Relaxed structures from a DFT study of these cases:
- an O vacancy with added F near the interface of amorphous HfO2 on amorphous In2O3
- an O vacancy near the interface of amorphous HfO2 on amorphous In2O3

They can include metastable forms and reference structures, such as a clean host or a free molecule. Learned potentials proposed many of the starting structures, and made any amorphous part.

A periodic cell (FHf40In52O157, net moment 1 μB), relaxed in r2SCAN:
250
Lattice="11 0 0 0 11 0 0 0 26.2338" pbc="T T T"
O 10.881 9.491 0.004
Hf 7.714 8.146 0.213
O 5.845 9.474 0.24
Hf 5.561 5.5 0.322
O 9.523 7.146 0.255
O 10.996 4.579 0.401
O 3.88 6.478 0.521
In 9.843 0.238 0.633
O 1.067 0.831 0.566
In 1.803 5.709 0.588
O 7.736 0.871 0.741
O 2.72 3.688 0.989
O 2.799 9.675 1.113
In 5.732 0.346 1.387
In 0.764 2.916 1.416
In 4.335 8.304 1.444
O 3.781 1.275 1.589
O 6.485 7.199 1.639
O 8.662 9.331 1.667
O 9.904 1.994 1.888
In 10.713 8.326 1.902
In 7.926 2.87 2.039
O 5.566 4.613 2.092
O 1.502 7.251 2.089
In 2.125 0.147 2.455
O 6.097 2.021 2.636
In 4.186 3.068 2.7
O 1.002 4.752 2.898
O 8.24 4.732 3.013
O 0.188 10.191 3.056
O 5.612 10.147 3.206
O 1.367 1.949 3.288
In 7.482 9.167 3.34
O 4.257 7.478 3.411
In 6.473 5.935 3.453
In 10.135 5.34 3.61
In 2.354 6.43 3.795
O 10.023 7.465 3.755
In 10.283 1.422 3.915
O 8.242 1.99 4.086
O 3.496 4.494 4.179
O 7.141 7.565 4.515
O 2.666 10.538 4.499
In 6.33 0.936 4.562
O 4.339 1.969 4.654
In 1.57 3.594 4.66
O 10.422 3.418 4.776
In 4.22 9.024 4.869
O 7.875 10.423 4.943
In 0.768 9.561 5.024
O 2.228 8.032 5.293
O 6.393 4.974 5.407
In 8.272 3.567 5.505
O 1.274 5.576 5.571
O 10.706 0.457 5.696
O 9.198 5.481 5.657
In 8.934 7.513 5.673
In 4.779 3.675 5.829
In 3.183 0.844 6.136
O 6.677 2.356 6.235
O 5.08 10.658 6.189
O 1.836 2.546 6.443
O 10.35 8.882 6.488
O 4.597 7.869 6.667
In 8.983 10.548 6.664
In 10.744 4.921 6.972
In 2.603 6.712 7.005
In 6.004 6.288 7.128
O 7.538 7.845 7.211
O 4.154 5.154 7.252
O 9.639 3.087 7.434
In 0.32 1.575 7.529
O 4.196 2.3 7.512
O 1.866 10.884 7.626
In 5.979 1.286 7.866
In 5.72 9.269 7.889
O 7.401 10.711 8.095
O 1.519 4.999 8.153
O 10.025 6.426 8.277
O 10.115 0.086 8.417
In 2.942 3.605 8.542
O 7.261 5.096 8.603
O 1.673 7.679 8.597
In 0.372 9.276 8.578
In 8.233 7.129 9.117
O 4.696 10.88 9.055
O 5.947 7.595 9.177
In 8.698 3.477 9.317
O 1.479 2.169 9.374
In 2.652 0.346 9.606
O 6.609 2.31 9.606
In 0.625 6.076 9.688
O 9.55 8.808 9.72
In 8.625 10.784 9.993
In 5.999 4.342 10.105
O 10.362 4.411 10.082
O 4.017 4.305 10.183
O 1.349 9.972 10.46
O 9.315 1.809 10.638
In 5.566 0.782 10.887
O 6.706 10.004 10.871
In 0.325 2.886 11.087
In 5.713 8.087 11.185
O 3.592 1.179 11.33
O 7.708 4.242 11.327
O 7.875 7.237 11.26
O 3.646 7.404 11.324
O 1.64 4.681 11.536
O 0.489 7.138 11.461
F 5.728 5.861 11.781
In 9.688 8.254 11.821
In 2.019 8.589 11.855
In 3.563 5.406 11.986
O 9.046 10.283 12.068
In 8.264 2.556 12.422
O 6.703 1.183 12.536
O 0.948 1.62 12.743
In 7.822 5.758 12.818
O 10.179 3.714 12.897
In 3.038 2.265 13.04
In 0.254 5.503 12.963
O 4.469 3.741 13.078
O 5.835 8.69 13.201
In 10.526 0.009 13.297
O 0.206 9.046 13.301
In 7.223 10.261 13.254
O 9.551 6.798 13.427
O 3.124 9.104 13.542
O 9.274 1.568 14.016
O 3.976 6.1 14.14
O 7.232 3.537 14.161
O 1.599 3.95 14.222
O 6.706 6.054 14.529
O 3.663 1.046 14.599
Hf 0.118 2.669 14.612
Hf 4.52 8.115 14.716
O 8.738 9.285 14.7
Hf 5.404 4.339 14.8
O 0.804 6.458 14.754
In 2.258 10.461 14.827
O 0.508 0.562 15.131
Hf 10.469 8.059 15.137
O 6.914 0.376 15.159
Hf 2.442 5.529 15.536
Hf 7.95 2.233 15.614
O 9.687 3.66 15.659
O 1.226 8.856 15.724
O 6.16 8.438 15.845
O 3.606 3.875 15.914
O 3.877 9.78 16.07
Hf 4.939 0.643 16.193
O 5.912 2.635 16.234
O 9.245 6.552 16.256
O 3.358 7.202 16.33
Hf 7.168 6.868 16.426
Hf 8.102 10.105 16.496
O 9.151 0.868 16.593
O 0.902 2.463 16.598
O 5.721 5.386 16.676
O 10.078 9.421 16.908
Hf 9.399 4.766 17.296
Hf 0.102 0.773 17.401
O 1.754 5.074 17.373
Hf 2.288 8.541 17.395
O 8.041 3.254 17.476
O 6.26 10.739 17.479
O 3.681 1.195 17.625
Hf 2.579 3.136 17.649
O 7.854 8.389 17.741
O 1.549 10.435 17.871
Hf 6.248 4.021 17.993
O 0.674 7.504 18.126
O 7.652 5.647 18.232
O 4.408 3.476 18.544
O 10.619 4.47 18.786
Hf 9.935 8.635 18.812
O 8.493 10.392 18.814
O 1.512 1.69 18.946
O 10.098 1.565 19.038
Hf 6.582 9.685 19.12
O 3.191 9.059 19.201
Hf 2.941 0.168 19.376
Hf 1.22 5.842 19.374
O 5.851 7.849 19.366
O 2.142 3.907 19.633
O 3.157 6.293 19.566
O 9.07 7.202 19.892
O 4.98 10.729 19.91
Hf 0.252 2.939 20.133
O 6.15 4.477 20.073
Hf 7.157 6.411 20.215
O 10.518 9.907 20.243
Hf 8.953 0.605 20.427
Hf 4.108 3.675 20.522
Hf 4.043 7.683 20.516
O 7.218 1.799 20.588
O 0.521 7.426 20.648
O 3.682 1.712 20.773
O 7.202 10.239 21.051
O 0.301 4.917 21.18
O 1.944 10.755 21.205
O 9.595 2.491 21.338
O 8.447 5.135 21.279
Hf 5.642 0.777 21.541
O 5.495 6.657 21.507
Hf 0.865 9.102 21.733
Hf 7.466 3.489 21.826
Hf 9.913 6.534 21.837
O 1.105 2.472 21.987
O 3.211 4.723 21.974
O 7.816 7.592 21.985
O 2.798 8.063 22.047
O 5.388 2.854 22.142
O 9.339 0.121 22.369
O 10.026 8.527 22.635
O 4.266 10.929 22.725
Hf 2.483 1.065 22.823
Hf 8.057 9.558 22.879
Hf 1.33 4.446 23.021
O 6.477 4.782 23.189
O 0.654 6.457 23.21
Hf 10.241 1.786 23.287
Hf 6.513 6.8 23.383
O 6.795 0.317 23.504
O 8.218 2.761 23.503
Hf 4.455 4.4 23.612
O 6.169 8.83 23.623
O 0.823 0.596 23.814
O 3.008 2.822 23.81
O 1.169 9.035 23.82
O 9.208 6.282 23.884
O 10.76 3.659 23.997
O 4.585 6.434 23.973
Hf 2.64 7.309 24.014
O 2.516 5.228 24.498
Hf 5.041 10.3 24.534
Hf 10.482 7.872 24.684
O 8.586 9.008 24.793
O 3.148 0.429 24.865
O 3.538 8.915 24.906
O 9.373 1.112 25.017
Hf 7.448 1.768 25.104
In 9.407 4.761 25.332
O 6.904 6.55 25.421
O 4.989 3.888 25.505
O 5.498 1.13 25.575
O 1.288 7.37 25.605
Hf 1.796 10.086 25.565
In 3.553 2.245 25.877
O 7.855 3.587 26.174

A periodic cell (FHf40In52O157, charge +1), relaxed in r2SCAN:
250
Lattice="11 0 0 0 11 0 0 0 26.2338" pbc="T T T"
O 10.878 9.486 0.016
Hf 7.714 8.138 0.214
Hf 5.582 5.469 0.329
O 9.521 7.145 0.269
O 5.836 9.462 0.266
O 10.987 4.572 0.415
O 3.895 6.443 0.532
In 9.834 0.231 0.633
O 1.062 0.823 0.58
In 1.808 5.692 0.558
O 7.726 0.875 0.752
O 2.715 3.674 1
O 2.791 9.659 1.126
In 5.723 0.333 1.397
In 0.758 2.906 1.422
In 4.322 8.28 1.423
O 3.774 1.262 1.6
O 6.508 7.179 1.656
O 8.658 9.334 1.674
O 9.903 1.982 1.898
In 10.712 8.31 1.898
In 7.918 2.839 2.043
O 5.57 4.593 2.109
O 1.496 7.223 2.084
In 2.119 0.135 2.459
O 6.086 2.004 2.659
In 4.178 3.054 2.705
O 0.989 4.731 2.914
O 8.216 4.664 3.121
O 0.192 10.167 3.073
O 5.613 10.141 3.235
O 1.364 1.934 3.302
In 7.479 9.143 3.337
O 4.258 7.464 3.406
In 6.446 5.933 3.466
In 10.133 5.329 3.621
In 2.351 6.41 3.785
O 10.002 7.449 3.751
In 10.287 1.404 3.921
O 8.243 1.929 4.088
O 3.487 4.485 4.184
O 7.129 7.554 4.527
O 2.668 10.523 4.513
In 6.325 0.91 4.57
O 4.325 1.962 4.665
In 1.559 3.581 4.67
O 10.409 3.4 4.791
In 4.224 9.012 4.864
In 0.773 9.543 5.032
O 7.867 10.377 4.964
O 2.23 8.011 5.286
In 8.246 3.575 5.432
O 6.369 4.981 5.422
O 1.256 5.565 5.573
O 10.711 0.44 5.703
O 9.192 5.472 5.674
In 8.924 7.502 5.676
In 4.769 3.668 5.833
In 3.177 0.837 6.141
O 6.673 2.359 6.221
O 5.083 10.66 6.196
O 1.829 2.536 6.454
O 10.349 8.863 6.486
O 4.597 7.874 6.666
In 8.988 10.536 6.663
In 10.727 4.895 6.983
In 2.587 6.695 6.998
In 5.99 6.286 7.145
O 7.538 7.833 7.222
O 4.14 5.153 7.251
O 9.642 3.06 7.447
In 0.314 1.562 7.536
O 4.194 2.299 7.515
O 1.866 10.874 7.625
In 5.978 1.283 7.851
In 5.726 9.266 7.891
O 1.51 4.983 8.15
O 7.401 10.712 8.083
O 10.023 6.41 8.288
O 10.115 0.064 8.417
In 2.931 3.593 8.545
O 7.245 5.085 8.608
O 1.664 7.66 8.587
In 0.364 9.253 8.587
O 4.693 10.877 9.04
In 8.232 7.109 9.123
O 5.932 7.583 9.169
In 8.687 3.46 9.316
O 1.475 2.153 9.375
In 2.649 0.331 9.604
O 6.606 2.299 9.593
In 0.627 6.051 9.697
O 9.543 8.795 9.719
In 8.622 10.768 9.994
In 5.99 4.324 10.114
O 10.359 4.385 10.068
O 4.01 4.293 10.178
O 1.357 9.949 10.447
O 9.303 1.791 10.628
O 6.703 9.986 10.832
In 5.565 0.76 10.877
In 0.316 2.871 11.092
In 5.709 8.07 11.181
O 3.595 1.171 11.315
O 7.705 4.224 11.317
O 7.868 7.217 11.255
O 3.637 7.393 11.318
O 1.63 4.682 11.517
O 0.477 7.13 11.455
F 5.722 5.847 11.771
In 9.678 8.242 11.826
In 2.009 8.575 11.866
In 3.554 5.398 11.989
O 9.038 10.271 12.064
In 8.26 2.542 12.42
O 6.702 1.162 12.519
O 0.945 1.607 12.739
In 7.817 5.735 12.823
O 10.172 3.704 12.885
In 3.035 2.25 13.036
In 0.249 5.492 12.965
O 4.46 3.73 13.068
O 5.831 8.69 13.185
O 0.206 9.032 13.292
In 7.22 10.251 13.267
In 10.501 10.983 13.33
O 9.542 6.784 13.424
O 3.125 9.101 13.538
O 9.27 1.563 14.013
O 7.228 3.53 14.148
O 3.968 6.094 14.132
O 1.591 3.949 14.209
O 6.695 6.047 14.524
O 3.663 1.038 14.593
Hf 0.116 2.662 14.61
O 0.8 6.454 14.75
Hf 4.519 8.112 14.715
O 8.755 9.304 14.687
Hf 5.396 4.331 14.798
In 2.259 10.457 14.83
O 0.508 0.558 15.131
Hf 10.467 8.051 15.144
O 6.912 0.373 15.155
Hf 2.438 5.526 15.536
Hf 7.948 2.231 15.614
O 9.682 3.656 15.652
O 1.223 8.852 15.72
O 6.175 8.441 15.822
O 3.598 3.87 15.907
O 3.88 9.774 16.065
Hf 4.937 0.64 16.195
O 5.909 2.634 16.227
O 9.236 6.547 16.251
O 3.357 7.201 16.323
Hf 7.164 6.863 16.427
Hf 8.099 10.1 16.498
O 9.149 0.863 16.591
O 0.897 2.462 16.594
O 5.717 5.379 16.672
O 10.069 9.402 16.907
Hf 9.395 4.761 17.295
Hf 0.1 0.775 17.407
O 1.752 5.072 17.372
Hf 2.283 8.535 17.396
O 8.038 3.25 17.474
O 6.258 10.737 17.478
O 3.675 1.191 17.622
Hf 2.574 3.134 17.651
O 7.842 8.384 17.741
O 1.543 10.431 17.868
Hf 6.244 4.017 17.994
O 0.67 7.499 18.123
O 7.649 5.642 18.232
O 4.403 3.475 18.542
O 10.614 4.466 18.785
Hf 9.931 8.63 18.818
O 8.49 10.386 18.815
O 1.505 1.688 18.943
O 10.091 1.563 19.043
Hf 6.577 9.682 19.123
O 3.185 9.056 19.199
Hf 2.936 0.165 19.376
Hf 1.214 5.838 19.375
O 5.846 7.846 19.368
O 2.135 3.903 19.635
O 3.152 6.288 19.567
O 9.062 7.2 19.897
O 4.974 10.728 19.909
Hf 0.244 2.936 20.137
O 6.145 4.473 20.074
Hf 7.151 6.407 20.216
O 10.514 9.906 20.247
Hf 8.948 0.601 20.432
Hf 4.101 3.676 20.522
Hf 4.037 7.68 20.514
O 7.213 1.796 20.596
O 0.512 7.424 20.646
O 3.68 1.71 20.773
O 7.196 10.236 21.057
O 0.294 4.913 21.184
O 1.94 10.753 21.207
O 9.588 2.487 21.346
O 8.439 5.132 21.285
Hf 5.632 0.778 21.538
O 5.488 6.653 21.507
Hf 0.859 9.1 21.733
Hf 7.461 3.487 21.833
Hf 9.907 6.53 21.84
O 1.099 2.467 21.991
O 3.203 4.718 21.982
O 7.809 7.588 21.994
O 2.792 8.065 22.045
O 5.381 2.854 22.146
O 9.333 0.117 22.376
O 10.021 8.522 22.64
O 4.264 10.928 22.733
Hf 2.474 1.06 22.827
Hf 8.053 9.553 22.884
Hf 1.325 4.441 23.023
O 6.471 4.779 23.2
O 0.656 6.455 23.21
Hf 10.236 1.78 23.291
Hf 6.496 6.798 23.382
O 6.792 0.318 23.518
O 8.214 2.771 23.519
Hf 4.449 4.391 23.615
O 6.167 8.829 23.638
O 0.816 0.592 23.823
O 3.002 2.814 23.817
O 1.165 9.033 23.822
O 9.216 6.275 23.896
O 10.761 3.65 24.007
O 4.57 6.428 23.967
Hf 2.634 7.305 24.007
O 2.504 5.223 24.513
Hf 5.034 10.298 24.537
Hf 10.479 7.866 24.685
O 8.588 9.006 24.802
O 3.141 0.419 24.874
O 3.535 8.904 24.918
O 9.363 1.114 25.027
Hf 7.436 1.762 25.105
In 9.404 4.741 25.328
O 6.893 6.551 25.424
O 4.985 3.872 25.51
O 5.489 1.119 25.59
O 1.288 7.374 25.609
Hf 1.791 10.072 25.568
In 3.545 2.234 25.881
O 7.837 3.597 26.197

A periodic cell (FHf40In52O157, charge +1), relaxed in HSE06:
250
Lattice="11 0 0 0 11 0 0 0 26.2338" pbc="T T T"
O 10.872 9.497 0.029
Hf 7.717 8.118 0.246
O 9.52 7.168 0.303
O 5.785 9.454 0.308
O 10.993 4.542 0.409
Hf 5.572 5.504 0.355
O 3.873 6.452 0.53
In 9.83 0.234 0.642
O 1.043 0.85 0.582
In 1.792 5.674 0.565
O 7.733 0.857 0.753
O 2.712 3.67 1.001
O 2.733 9.702 1.111
In 5.724 0.343 1.41
In 0.759 2.899 1.427
In 4.22 8.305 1.378
O 3.78 1.282 1.616
O 6.528 7.111 1.636
O 8.637 9.33 1.705
O 9.904 1.962 1.926
In 10.72 8.315 1.907
In 7.938 2.833 2.043
O 5.57 4.608 2.128
O 1.493 7.208 2.072
In 2.104 0.158 2.46
O 6.109 2.018 2.65
In 4.199 3.073 2.708
O 0.99 4.731 2.915
O 8.268 4.666 3.076
O 0.216 10.148 3.079
O 1.352 1.947 3.307
O 5.636 10.214 3.275
In 6.555 5.911 3.443
O 4.198 7.584 3.365
In 7.47 9.206 3.367
In 10.154 5.33 3.626
In 2.357 6.445 3.781
O 10.049 7.432 3.758
In 10.29 1.454 3.953
O 8.252 1.984 4.116
O 3.485 4.514 4.175
O 7.184 7.562 4.479
O 2.661 10.565 4.529
In 6.335 0.96 4.58
O 4.347 2.017 4.67
In 1.578 3.604 4.661
O 10.433 3.426 4.822
In 4.205 9.065 4.858
In 0.777 9.568 5.032
O 7.869 10.428 4.981
O 2.228 8.036 5.291
O 6.388 5.011 5.417
In 8.265 3.591 5.479
O 1.279 5.582 5.574
O 10.706 0.458 5.706
O 9.204 5.481 5.67
In 8.95 7.508 5.654
In 4.777 3.724 5.826
In 3.189 0.883 6.14
O 6.68 2.396 6.234
O 5.073 10.715 6.202
O 1.825 2.546 6.435
O 10.347 8.886 6.468
O 4.623 7.934 6.643
In 8.997 10.547 6.669
In 10.75 4.914 6.968
In 2.59 6.724 6.986
In 5.997 6.336 7.129
O 4.152 5.218 7.228
O 7.563 7.829 7.194
In 0.329 1.58 7.537
O 4.201 2.365 7.505
O 9.666 3.097 7.471
O 1.879 10.92 7.638
In 5.976 1.324 7.851
In 5.724 9.32 7.879
O 7.405 10.745 8.071
O 1.519 5.001 8.153
O 10.016 6.39 8.291
O 10.126 0.084 8.412
In 2.941 3.627 8.556
O 7.251 5.113 8.623
O 1.64 7.676 8.553
In 0.388 9.295 8.592
O 4.701 10.926 9.03
In 8.243 7.142 9.098
O 5.951 7.649 9.144
In 8.717 3.507 9.333
O 1.492 2.183 9.38
In 2.667 0.369 9.607
O 6.602 2.321 9.594
In 0.619 6.075 9.68
O 9.564 8.82 9.705
In 8.629 10.789 9.991
In 6.01 4.333 10.111
O 10.376 4.412 10.107
O 4.035 4.33 10.162
O 1.409 9.956 10.429
O 9.302 1.821 10.622
O 6.712 10.014 10.799
In 5.586 0.781 10.871
In 0.335 2.895 11.103
O 7.886 7.25 11.225
In 5.72 8.104 11.157
O 3.624 1.189 11.311
O 7.708 4.239 11.336
O 3.657 7.411 11.32
O 0.494 7.15 11.437
O 1.648 4.704 11.533
F 5.735 5.875 11.741
In 9.7 8.262 11.806
In 2.025 8.584 11.851
In 3.569 5.413 11.978
O 9.049 10.278 12.056
In 8.271 2.556 12.428
O 6.738 1.155 12.501
O 0.963 1.622 12.73
In 7.821 5.787 12.785
O 10.193 3.713 12.892
In 3.056 2.243 13.035
In 0.258 5.504 12.955
O 4.451 3.742 13.06
O 5.832 8.72 13.156
O 0.205 9.05 13.279
In 7.233 10.259 13.265
In 10.502 10.991 13.334
O 9.555 6.796 13.387
O 3.116 9.124 13.52
O 9.285 1.567 14.007
O 3.974 6.105 14.12
O 7.215 3.477 14.158
O 1.595 3.96 14.219
O 6.726 6.009 14.499
O 3.67 1.04 14.593
Hf 0.126 2.67 14.603
O 0.804 6.461 14.734
Hf 4.506 8.122 14.693
O 8.759 9.306 14.679
Hf 5.412 4.32 14.787
In 2.266 10.463 14.826
O 0.526 0.567 15.117
Hf 10.471 8.053 15.13
O 6.923 0.365 15.156
Hf 2.445 5.525 15.521
Hf 7.958 2.219 15.62
O 9.683 3.637 15.66
O 1.219 8.869 15.712
O 6.166 8.41 15.784
O 3.614 3.88 15.905
O 3.88 9.778 16.052
Hf 4.945 0.637 16.197
O 5.916 2.62 16.242
O 9.232 6.531 16.237
O 3.347 7.217 16.297
Hf 7.167 6.854 16.411
Hf 8.111 10.089 16.497
O 9.167 0.845 16.591
O 0.912 2.466 16.589
O 5.735 5.365 16.649
O 10.054 9.35 16.904
Hf 9.392 4.753 17.291
Hf 0.115 0.794 17.407
O 1.768 5.074 17.364
Hf 2.28 8.544 17.384
O 8.038 3.246 17.475
O 6.267 10.724 17.472
O 3.679 1.183 17.621
Hf 2.586 3.141 17.644
O 7.815 8.378 17.728
O 1.531 10.431 17.878
Hf 6.247 4.013 17.987
O 0.678 7.498 18.119
O 7.644 5.636 18.227
O 4.411 3.466 18.548
O 10.623 4.463 18.772
Hf 9.939 8.62 18.831
O 8.5 10.366 18.818
O 1.517 1.695 18.936
O 10.105 1.553 19.047
Hf 6.583 9.676 19.12
O 3.197 9.066 19.179
Hf 2.94 0.166 19.379
Hf 1.217 5.836 19.363
O 5.845 7.85 19.385
O 2.146 3.907 19.628
O 3.14 6.313 19.564
O 9.032 7.215 19.907
O 4.985 10.723 19.918
Hf 0.253 2.936 20.133
O 6.147 4.466 20.072
Hf 7.142 6.401 20.227
O 10.513 9.904 20.257
Hf 8.962 0.585 20.439
Hf 4.111 3.662 20.525
Hf 4.028 7.696 20.512
O 7.228 1.789 20.621
O 0.477 7.43 20.627
O 3.684 1.699 20.782
O 7.208 10.229 21.058
O 0.294 4.905 21.17
O 1.942 10.744 21.212
O 9.614 2.458 21.349
O 8.438 5.126 21.286
Hf 5.649 0.765 21.546
O 5.473 6.66 21.501
Hf 0.849 9.092 21.741
Hf 7.451 3.489 21.846
Hf 9.904 6.526 21.846
O 1.115 2.465 21.986
O 3.211 4.703 21.976
O 7.802 7.564 22.027
O 2.773 8.077 22.039
O 5.387 2.846 22.142
O 9.337 0.1 22.385
O 10.011 8.504 22.649
O 4.271 10.937 22.745
Hf 2.495 1.07 22.816
Hf 8.049 9.543 22.897
Hf 1.333 4.439 23.003
O 6.453 4.791 23.189
O 0.688 6.458 23.163
Hf 10.245 1.764 23.289
Hf 6.445 6.814 23.386
O 6.793 0.312 23.527
O 8.223 2.766 23.522
Hf 4.436 4.396 23.628
O 6.148 8.843 23.635
O 0.84 0.585 23.823
O 3.018 2.815 23.821
O 1.138 9.024 23.837
O 9.281 6.242 23.928
O 10.781 3.628 23.994
O 4.534 6.44 23.957
Hf 2.599 7.306 24.009
O 2.501 5.215 24.495
Hf 5.02 10.301 24.552
Hf 10.463 7.857 24.704
O 8.568 8.979 24.809
O 3.153 0.448 24.881
O 3.495 8.926 24.924
O 9.375 1.1 25.027
Hf 7.451 1.745 25.109
In 9.431 4.682 25.31
O 6.871 6.562 25.41
O 4.993 3.893 25.521
Hf 1.759 10.131 25.541
O 5.501 1.114 25.605
O 1.252 7.318 25.601
In 3.57 2.251 25.89
O 7.88 3.56 26.198
